Computed properties of SrAuCu4 (P-6m2)

SrAuCu4 was built from SrPdCu4 (P-6m2; itself a constructed crystal) by replacing Pd by Au.

We optimised the atoms and lattice with plane-wave r2SCAN in VASP, keeping the symmetry. We then ran the hybrid HSE06 (VASP) on the result. For comparison we relaxed it with the machine-learned potential PET-OMat-S and GAM (VASP).

Computing times, on virtual CPUs of a shared Intel Xeon server
Method | k-points | One run
r2SCAN (VASP) | 8×8×9 | not given
r2SCAN (GPAW) | 8×8×9 | 2.6 min on 6 CPUs
GAM (VASP) | 8×8×9 | not given
HSE06 (VASP) | 6×6×8 | not given
PET-OMat-S | n/a | under 1 s on 1 CPU
One run is the wall time to compute the 6-atom cell from scratch, at fixed geometry with those k-points, plus any analysis of its bands, orbitals and charges, which differs between methods. HSE06 (VASP) takes its exact exchange from every second k-point along each axis.

HSE06 tends to make a metal's bands too wide and its moments too large, so a GGA is often nearer to measurement. GAM is a nonseparable gradient functional of the Minnesota family, made for molecules, including those with transition metals. The density of states is a broadened average over interpolated bands, and can be 20% or more from the value at the Fermi level itself.

data_SrAuCu4
_symmetry_space_group_name_H-M 'P-6m2'
_symmetry_Int_Tables_number 187
_cell_length_a 5.368
_cell_length_b 5.368
_cell_length_c 4.08
_cell_angle_alpha 90
_cell_angle_beta 90
_cell_angle_gamma 120
loop_
_atom_site_label
_atom_site_fract_x
_atom_site_fract_y
_atom_site_fract_z
Cu1 0.6667 0.3333 0
Cu2 0.5085 0.0169 0.5
Sr1 0 0 0
Au1 0.3333 0.6667 0

Property | Method and value
Formation energy (eV/atom) | r2SCAN gives −0.182, PET-OMat-S gives −0.189, GAM gives 0.015
Volume per atom (Å³) | r2SCAN gives 16.97, PET-OMat-S gives 17.34, GAM gives 18.72
Bulk modulus (GPa) | PET-OMat-S gives 83
Density of states at E_F (states/eV per atom) | r2SCAN gives 0.42, HSE06 gives 0.33, GAM gives 0.44

It has no band gap in r2SCAN. It has none in HSE06 either.

At 0 K, PET-OMat-S finds no imaginary vibration in a supercell of 48 atoms.